Relaxed structures from a DFT study of Ca on Hf's site next to N on O's site in HfO2 (P21/c); at a 3-fold site of O

They can include metastable forms, forms that only their symmetry keeps from distorting, and reference structures, such as a clean host or a free molecule. Many lattices were held, and may come from another functional. Learned potentials proposed many of the starting structures, and made any amorphous part.

A supercell with the defect (1 Ca, 31 Hf, 1 N and 63 O atoms, net moment 1 μB), relaxed in r2SCAN:
96
Lattice="1.7293 0 -10.4475 9.3624 0 5.2101 -5.1136 -10.3633 0.0068" pbc="T T T"
Hf 0.394 -2.377 -9.357
Ca -2.522 -10.3 -8.966
O -0.714 -5.972 -8.653
O 4.553 -0.838 -8.625
N -1.481 -8.299 -8.081
O 1.144 -9.041 -7.901
O 1.062 -3.866 -7.943
O 1.562 -6.523 -7.695
O 1.455 -1.403 -7.686
O -1.466 -9.277 -7.104
O 3.373 -4.284 -7.032
Hf 5.063 -5.371 -6.761
Hf 5.252 -0.301 -6.76
Hf -0.023 -5.362 -6.735
Hf 2.241 -7.999 -6.268
Hf 2.178 -2.787 -6.31
Hf 7.332 -2.848 -6.309
O 3.944 -6.897 -6.03
O -1.236 -6.791 -5.955
O 3.882 -1.627 -6.036
O 5.849 -9.022 -5.4
O 0.657 -9.124 -5.315
O 0.624 -3.911 -5.326
O 5.711 -3.926 -5.339
O 1.113 -6.442 -5.098
O 6.279 -6.435 -5.133
O 6.244 -1.288 -5.111
O 1.115 -1.238 -5.112
O -2.147 -8.692 -4.496
O 2.97 -8.642 -4.397
O 8.04 -3.454 -4.42
O 2.926 -3.439 -4.411
Hf -0.467 -7.564 -4.142
Hf 4.705 -7.57 -4.118
Hf -0.447 -2.374 -4.137
Hf 4.641 -2.352 -4.133
Hf -3.359 -10.137 -3.719
Hf 1.756 -10.146 -3.681
Hf 1.755 -4.966 -3.692
Hf 6.866 -4.948 -3.706
O 3.472 -6.049 -3.445
O 8.583 -0.854 -3.445
O 3.472 -0.849 -3.402
O -1.71 -6.158 -3.324
O 0.156 -9.025 -2.7
O 0.144 -3.876 -2.707
O 5.294 -3.811 -2.734
O 5.223 -8.969 -2.644
O 0.65 -6.521 -2.483
O 5.759 -6.421 -2.531
O 0.702 -1.344 -2.535
O 5.78 -1.317 -2.507
O 2.459 -9.513 -1.79
O 2.48 -4.323 -1.813
O 7.619 -4.285 -1.822
O -2.662 -9.483 -1.735
Hf -0.927 -5.468 -1.474
Hf 4.198 -5.376 -1.549
Hf 4.194 -0.213 -1.511
Hf 9.344 -0.191 -1.545
Hf 6.422 -7.901 -1.166
Hf 1.293 -8.007 -1.087
Hf 1.284 -2.815 -1.099
Hf 6.44 -2.788 -1.1
O 3.019 -6.906 -0.838
O 3.037 -1.74 -0.822
O 8.154 -1.714 -0.802
O -2.133 -7.033 -0.634
O -0.303 -9.106 -0.057
O 4.87 -9.094 -0.117
O -0.263 -3.986 -0.105
O 4.886 -3.932 -0.135
O 0.163 -1.376 -0.004
O 0.233 -6.463 0.143
O 5.352 -6.436 0.068
O 5.37 -1.253 0.097
O 2.051 -8.643 0.795
O 7.194 -3.477 0.81
O 2.052 -3.44 0.806
Hf 3.765 -7.556 1.024
Hf 3.801 -2.38 1.064
Hf -1.251 -7.537 1.223
Hf 0.923 -10.167 1.529
Hf 6.01 -4.964 1.495
Hf 0.891 -4.944 1.517
O 2.599 -6.041 1.788
O 7.757 -0.864 1.799
O 4.428 -9.021 2.436
O 4.446 -3.859 2.481
O 4.887 -6.505 2.655
O 5.056 -1.369 2.74
O 1.686 -9.496 3.438
O 6.726 -4.393 3.437
Hf 8.501 -0.237 3.691
Hf 5.481 -7.914 3.982
O 7.264 -1.727 4.393

A supercell with the defect (1 Ca, 31 Hf, 1 N and 63 O atoms, net moment 1 μB), relaxed in HSE06:
96
Lattice="1.7293 0 -10.4475 9.3624 0 5.2101 -5.1136 -10.3633 0.0068" pbc="T T T"
Hf 0.387 -2.377 -9.356
Ca -2.523 -10.307 -8.963
O -0.716 -5.975 -8.642
O 4.539 -0.868 -8.599
N -1.477 -8.305 -8.069
O 1.075 -3.869 -7.951
O 1.15 -9.046 -7.908
O 1.55 -6.525 -7.687
O 1.442 -1.405 -7.679
O -1.459 -9.268 -7.108
O 3.384 -4.268 -7.051
Hf 5.058 -5.371 -6.763
Hf 5.251 -0.306 -6.756
Hf -0.029 -5.361 -6.736
Hf 2.246 -8.001 -6.267
Hf 2.182 -2.787 -6.311
Hf 7.336 -2.849 -6.311
O 3.933 -6.88 -6.011
O 3.876 -1.619 -6.018
O -1.243 -6.78 -5.945
O 5.862 -9.022 -5.406
O 0.672 -9.124 -5.318
O 0.635 -3.909 -5.335
O 5.724 -3.926 -5.348
O 1.103 -6.443 -5.089
O 6.27 -6.438 -5.13
O 6.232 -1.29 -5.104
O 1.107 -1.239 -5.105
O -2.141 -8.7 -4.506
O 2.986 -8.661 -4.416
O 2.937 -3.456 -4.43
O 8.049 -3.469 -4.438
Hf -0.473 -7.562 -4.142
Hf 4.704 -7.57 -4.118
Hf -0.45 -2.373 -4.139
Hf 4.637 -2.353 -4.134
Hf -3.354 -10.135 -3.72
Hf 1.761 -10.145 -3.68
Hf 1.76 -4.965 -3.693
Hf 6.872 -4.949 -3.708
O 3.463 -6.066 -3.427
O 3.463 -0.863 -3.388
O 8.572 -0.869 -3.427
O -1.717 -6.169 -3.311
O 0.166 -9.024 -2.706
O 0.158 -3.876 -2.716
O 5.307 -3.812 -2.744
O 5.23 -8.968 -2.643
O 0.638 -6.518 -2.473
O 5.755 -6.42 -2.527
O 0.691 -1.34 -2.53
O 5.77 -1.314 -2.5
O 2.467 -9.496 -1.806
O 2.495 -4.303 -1.833
O 7.628 -4.27 -1.837
O -2.652 -9.469 -1.75
Hf 4.194 -5.376 -1.552
Hf -0.93 -5.47 -1.474
Hf 4.19 -0.213 -1.513
Hf 9.341 -0.189 -1.544
Hf 6.425 -7.899 -1.166
Hf 1.295 -8.007 -1.086
Hf 1.286 -2.814 -1.099
Hf 6.446 -2.788 -1.101
O 3.007 -6.888 -0.82
O 3.024 -1.72 -0.803
O 8.144 -1.697 -0.784
O -2.139 -7.029 -0.623
O -0.294 -9.105 -0.062
O 4.879 -9.093 -0.12
O -0.251 -3.988 -0.114
O 4.899 -3.932 -0.144
O 0.152 -1.383 -0.001
O 5.343 -6.439 0.071
O 5.359 -1.255 0.104
O 0.223 -6.464 0.151
O 2.062 -8.659 0.776
O 2.065 -3.461 0.783
O 7.205 -3.492 0.792
Hf 3.761 -7.556 1.022
Hf 3.797 -2.381 1.062
Hf -1.253 -7.532 1.228
Hf 0.927 -10.166 1.53
Hf 6.016 -4.963 1.493
Hf 0.897 -4.943 1.516
O 2.589 -6.058 1.805
O 7.747 -0.881 1.817
O 4.44 -9.019 2.43
O 4.459 -3.861 2.471
O 4.879 -6.502 2.659
O 5.051 -1.365 2.749
O 1.698 -9.477 3.418
O 6.738 -4.377 3.42
Hf 8.496 -0.24 3.69
Hf 5.483 -7.912 3.977
O 7.25 -1.708 4.414

A supercell with the defect (1 Ca, 31 Hf, 1 N and 63 O atoms, net moment 1 μB), relaxed in PBEsol:
96
Lattice="1.7293 0 -10.4475 9.3624 0 5.2101 -5.1136 -10.3633 0.0068" pbc="T T T"
Hf 0.396 -2.372 -9.358
Ca -2.526 -10.294 -8.963
O -0.72 -5.973 -8.653
O 4.544 -0.84 -8.616
N -1.47 -8.292 -8.07
O 1.141 -9.045 -7.897
O 1.063 -3.865 -7.942
O 1.56 -6.525 -7.696
O 1.456 -1.402 -7.689
O -1.446 -9.267 -7.107
O 3.374 -4.285 -7.033
Hf 5.065 -5.377 -6.762
Hf 5.261 -0.31 -6.756
Hf -0.021 -5.367 -6.734
Hf 2.238 -8.004 -6.268
Hf 7.331 -2.856 -6.31
Hf 2.177 -2.792 -6.311
O 3.94 -6.899 -6.028
O -1.239 -6.789 -5.954
O 3.883 -1.629 -6.033
O 5.846 -9.024 -5.402
O 0.657 -9.127 -5.311
O 0.625 -3.912 -5.326
O 5.712 -3.927 -5.337
O 1.111 -6.441 -5.1
O 6.277 -6.434 -5.139
O 6.249 -1.291 -5.108
O 1.115 -1.237 -5.114
O -2.143 -8.693 -4.501
O 2.972 -8.643 -4.397
O 8.044 -3.458 -4.423
O 2.928 -3.439 -4.413
Hf -0.465 -7.559 -4.14
Hf 4.708 -7.567 -4.119
Hf -0.444 -2.369 -4.136
Hf 4.643 -2.347 -4.133
Hf -3.36 -10.13 -3.721
Hf 1.754 -10.142 -3.679
Hf 1.753 -4.961 -3.693
Hf 6.861 -4.944 -3.708
O 3.47 -6.051 -3.444
O 8.58 -0.856 -3.441
O 3.469 -0.85 -3.401
O -1.712 -6.158 -3.325
O 0.156 -9.024 -2.698
O 0.144 -3.876 -2.706
O 5.295 -3.811 -2.733
O 5.229 -8.972 -2.645
O 0.648 -6.522 -2.484
O 5.759 -6.422 -2.536
O 0.7 -1.344 -2.536
O 5.778 -1.317 -2.507
O 2.462 -9.512 -1.79
O 2.484 -4.32 -1.817
O 7.62 -4.285 -1.824
O -2.66 -9.48 -1.743
Hf -0.926 -5.477 -1.472
Hf 4.199 -5.381 -1.55
Hf 4.194 -0.217 -1.511
Hf 9.347 -0.196 -1.543
Hf 6.422 -7.902 -1.169
Hf 1.288 -8.01 -1.086
Hf 1.279 -2.819 -1.099
Hf 6.438 -2.793 -1.1
O 3.014 -6.904 -0.837
O 3.031 -1.737 -0.818
O 8.152 -1.713 -0.8
O -2.135 -7.032 -0.634
O -0.303 -9.106 -0.054
O 4.871 -9.094 -0.118
O -0.264 -3.985 -0.105
O 4.886 -3.933 -0.134
O 0.163 -1.372 -0.002
O 0.232 -6.462 0.142
O 5.352 -6.435 0.062
O 5.367 -1.252 0.096
O 2.053 -8.643 0.794
O 7.196 -3.476 0.807
O 2.054 -3.443 0.802
Hf 3.767 -7.551 1.022
Hf 3.8 -2.375 1.066
Hf -1.259 -7.539 1.229
Hf 0.92 -10.162 1.527
Hf 6.009 -4.959 1.493
Hf 0.888 -4.942 1.515
O 2.597 -6.043 1.79
O 7.754 -0.865 1.8
O 4.425 -9.021 2.435
O 4.447 -3.86 2.482
O 4.886 -6.506 2.65
O 5.057 -1.374 2.736
O 1.684 -9.497 3.436
O 6.729 -4.393 3.432
Hf 8.502 -0.241 3.69
Hf 5.478 -7.917 3.981
O 7.261 -1.725 4.395

A supercell with the defect (1 Ca, 31 Hf, 1 N and 63 O atoms, net moment 1 μB), relaxed in RPBE:
96
Lattice="1.7293 0 -10.4475 9.3624 0 5.2101 -5.1136 -10.3633 0.0068" pbc="T T T"
Hf 0.403 -2.372 -9.358
Ca -2.51 -10.288 -8.975
O -0.705 -5.954 -8.681
N -1.48 -8.286 -8.087
O 1.142 -9.034 -7.89
O 1.046 -3.856 -7.933
O 1.575 -6.523 -7.704
O 1.48 -1.393 -7.699
O -1.461 -9.272 -7.107
O 3.349 -4.317 -6.996
Hf 5.067 -5.372 -6.761
Hf 5.263 -0.299 -6.768
Hf -0.021 -5.365 -6.735
Hf 2.238 -7.997 -6.267
Hf 7.329 -2.852 -6.306
Hf 2.172 -2.785 -6.311
O 3.969 -6.934 -6.066
O 3.894 -1.641 -6.072
O -1.234 -6.797 -5.962
O 5.835 -9.026 -5.387
O 0.638 -9.129 -5.31
O 0.61 -3.917 -5.317
O 5.692 -3.929 -5.327
O 1.125 -6.44 -5.109
O 6.296 -6.434 -5.136
O 6.261 -1.286 -5.119
O 1.127 -1.234 -5.122
O -2.159 -8.681 -4.481
O 2.943 -8.605 -4.362
O 2.903 -3.405 -4.379
O 8.019 -3.421 -4.385
Hf -0.464 -7.564 -4.142
Hf 4.708 -7.572 -4.118
Hf -0.447 -2.377 -4.136
Hf 4.643 -2.35 -4.135
Hf -3.365 -10.138 -3.717
Hf 1.751 -10.146 -3.68
Hf 1.749 -4.966 -3.691
Hf 6.861 -4.946 -3.704
O 3.491 -6.014 -3.481
O 8.606 -0.819 -3.48
O 3.488 -0.822 -3.427
O -1.704 -6.144 -3.339
O 0.139 -9.024 -2.69
O 0.12 -3.878 -2.698
O 5.275 -3.807 -2.724
O 5.219 -8.972 -2.643
O 0.662 -6.526 -2.494
O 5.763 -6.423 -2.536
O 0.716 -1.354 -2.544
O 5.793 -1.322 -2.518
O 2.439 -9.547 -1.756
O 2.45 -4.361 -1.776
O 7.598 -4.314 -1.795
O -2.684 -9.514 -1.702
Hf -0.927 -5.472 -1.473
Hf 4.197 -5.375 -1.548
Hf 4.193 -0.215 -1.509
Hf 9.349 -0.194 -1.548
Hf 6.415 -7.901 -1.165
Hf 1.288 -8.008 -1.086
Hf 1.277 -2.815 -1.098
Hf 6.435 -2.79 -1.1
O 3.038 -6.94 -0.872
O 3.056 -1.778 -0.856
O 8.175 -1.748 -0.835
O -2.123 -7.054 -0.651
O 4.857 -9.097 -0.112
O -0.282 -3.985 -0.094
O 4.868 -3.934 -0.123
O -0.319 -9.111 -0.049
O 0.179 -1.361 -0.006
O 0.244 -6.46 0.133
O 5.362 -6.431 0.063
O 5.385 -1.25 0.086
O 2.027 -8.608 0.83
O 7.174 -3.452 0.841
O 2.021 -3.393 0.849
Hf 3.765 -7.555 1.024
Hf 3.798 -2.376 1.065
Hf -1.26 -7.548 1.221
Hf 0.918 -10.167 1.527
Hf 6.003 -4.964 1.499
Hf 0.883 -4.944 1.519
O 2.62 -6.003 1.753
O 2.859 -0.775 1.769
O 7.778 -0.831 1.764
O 4.41 -9.022 2.444
O 4.428 -3.855 2.492
O 4.895 -6.513 2.647
O 5.067 -1.381 2.728
O 1.662 -9.534 3.477
O 6.699 -4.429 3.472
Hf 8.505 -0.235 3.691
Hf 5.477 -7.92 3.99
O 7.29 -1.766 4.356
